Relaxed crystal structures

CaTeO4 (P2/c), relaxed in r2SCAN:
{"group": "P2/c", "cell": {"a": 5.182, "b": 5.831, "c": 5.217, "beta": 94.01}, "sites": [["Ca", "2f", 0.5, 0.6759, 0.25], ["Te", "2e", 0, 0.1581, 0.25], ["O", "4g", 0.198, 0.9056, 0.4447], ["O", "4g", 0.2451, 0.3629, 0.3785]]}
